Relaxed structures: Fm-3m MgO(100) on R-3m KTbS2(10-14)

4 cells of MgO(100) on 1 of KTbS2(10-14), with [001] along [1-210]; the film is strained by +3.3% and −3.5% in the plane and +0.4% along its normal. The learned potential PET-MAD placed the film on the substrate, for up to three pairs of terminations. DFT then relaxed up to 6 Å on each side of the interface, with the rest of the substrate held and the rest of the film rigid, and the same atoms of each slab alone.

The interface (7 K, 36 Mg, 36 O, 14 S and 7 Tb atoms), relaxed in r2SCAN+rVV10:
100
Lattice="4.0382 0 0 0 8.6423 0 0 0 51.2" pbc="T T F"
K 0.005 5.933 6.746
S 2.022 8.427 6.74
Tb 0 1.52 7.12
S 2.021 3.438 7.09
S 0 1.644 9.763
Tb 2.018 3.558 9.837
K 2.021 7.818 9.837
S 4.038 5.407 10.016
S 2.019 3.533 12.611
K 0 1.095 12.789
Tb 0 5.416 12.789
S 2.019 7.299 12.967
S 0 5.42 15.556
K 2.019 2.982 15.734
Tb 2.019 7.303 15.734
S 0 0.543 15.912
S 2.019 7.307 18.5
Tb 0 0.547 18.678
K 0 4.868 18.678
S 2.019 2.43 18.856
S 0 0.558 21.457
Tb 2.019 2.413 21.634
K 2.02 6.794 21.607
S 0 4.334 21.725
S 2.02 2.541 24.378
Tb 4.032 4.457 24.365
K 4.029 0.089 24.668
S 2.023 6.239 24.661
Mg 2.124 6.406 27.497
O 0.107 2.101 27.638
Mg 2.126 2.113 27.595
O 2.134 4.247 27.649
O 2.13 8.594 27.593
O 0.105 6.409 27.658
Mg 0.114 4.259 27.796
Mg 0.111 8.57 27.769
Mg 0.108 2.096 29.774
O 2.128 2.095 29.766
O 0.111 4.256 29.803
Mg 2.13 4.271 29.787
Mg 0.108 6.421 29.761
O 2.127 6.425 29.772
O 0.109 8.583 29.784
Mg 2.129 8.571 29.772
O 0.109 2.099 31.881
Mg 2.128 2.099 31.877
Mg 0.109 4.263 31.892
O 2.129 4.261 31.884
O 0.109 6.424 31.882
Mg 2.128 6.425 31.876
Mg 0.109 8.581 31.888
O 2.128 8.584 31.88
Mg 0.109 2.103 33.986
O 2.128 2.103 33.986
O 0.109 4.264 33.986
Mg 2.128 4.264 33.986
Mg 0.109 6.424 33.986
O 2.128 6.424 33.986
O 0.109 8.585 33.986
Mg 2.128 8.585 33.986
O 0.109 2.103 36.088
Mg 2.128 2.103 36.088
Mg 0.109 4.264 36.088
O 2.128 4.264 36.088
O 0.109 6.424 36.088
Mg 2.128 6.424 36.088
Mg 0.109 8.585 36.088
O 2.128 8.585 36.088
Mg 0.109 2.103 38.189
O 2.128 2.103 38.189
O 0.109 4.264 38.189
Mg 2.128 4.264 38.189
Mg 0.109 6.424 38.189
O 2.128 6.424 38.189
O 0.109 8.585 38.189
Mg 2.128 8.585 38.189
O 0.108 2.102 40.276
Mg 2.127 2.102 40.293
Mg 0.108 4.263 40.293
O 2.127 4.262 40.276
O 0.108 6.423 40.276
Mg 2.127 6.423 40.293
Mg 0.108 8.584 40.293
O 2.127 8.583 40.276
Mg 0.107 2.103 42.392
O 2.126 2.1 42.372
O 0.107 4.26 42.372
Mg 2.126 4.264 42.392
Mg 0.107 6.425 42.392
O 2.126 6.421 42.372
O 0.107 8.582 42.372
Mg 2.126 8.585 42.392
O 0.108 2.099 44.499
Mg 2.127 2.1 44.482
Mg 0.108 4.261 44.482
O 2.127 4.26 44.499
O 0.108 6.421 44.499
Mg 2.127 6.421 44.482
Mg 0.108 8.582 44.482
O 2.127 8.581 44.499

The strained slab of Fm-3m MgO(100) alone (36 Mg and 36 O atoms), relaxed in r2SCAN+rVV10:
72
Lattice="4.0382 0 0 0 8.6423 0 0 0 30.24" pbc="T T F"
O 0.107 2.125 6.679
Mg 2.126 2.125 6.72
Mg 0.107 4.285 6.72
O 2.126 4.285 6.679
O 0.107 6.446 6.679
Mg 2.126 6.446 6.72
Mg 0.107 8.607 6.72
O 2.126 8.607 6.679
Mg 0.107 2.125 8.804
O 2.126 2.125 8.811
O 0.107 4.286 8.811
Mg 2.126 4.286 8.804
Mg 0.107 6.446 8.804
O 2.126 6.446 8.811
O 0.107 8.607 8.811
Mg 2.126 8.607 8.804
O 0.107 2.125 10.914
Mg 2.126 2.125 10.914
Mg 0.107 4.286 10.914
O 2.126 4.286 10.914
O 0.107 6.446 10.914
Mg 2.126 6.446 10.914
Mg 0.107 8.607 10.914
O 2.126 8.607 10.914
Mg 0.107 2.125 13.019
O 2.126 2.125 13.019
O 0.107 4.286 13.019
Mg 2.126 4.286 13.019
Mg 0.107 6.447 13.019
O 2.126 6.447 13.019
O 0.107 8.607 13.019
Mg 2.126 8.607 13.019
O 0.107 2.125 15.12
Mg 2.126 2.125 15.12
Mg 0.107 4.286 15.12
O 2.126 4.286 15.12
O 0.107 6.447 15.12
Mg 2.126 6.447 15.12
Mg 0.107 8.607 15.12
O 2.126 8.607 15.12
Mg 0.107 2.125 17.221
O 2.126 2.125 17.221
O 0.107 4.286 17.221
Mg 2.126 4.286 17.221
Mg 0.107 6.447 17.221
O 2.126 6.447 17.221
O 0.107 8.607 17.221
Mg 2.126 8.607 17.221
O 0.106 2.124 19.308
Mg 2.125 2.124 19.326
Mg 0.106 4.285 19.326
O 2.125 4.284 19.308
O 0.106 6.445 19.308
Mg 2.125 6.445 19.326
Mg 0.106 8.606 19.326
O 2.125 8.606 19.308
Mg 0.105 2.126 21.424
O 2.124 2.122 21.405
O 0.105 4.283 21.405
Mg 2.124 4.286 21.424
Mg 0.105 6.447 21.424
O 2.124 6.443 21.405
O 0.105 8.604 21.405
Mg 2.124 8.607 21.424
O 0.106 2.122 23.531
Mg 2.125 2.123 23.515
Mg 0.106 4.283 23.515
O 2.125 4.282 23.531
O 0.106 6.443 23.531
Mg 2.125 6.444 23.515
Mg 0.106 8.604 23.515
O 2.125 8.603 23.531
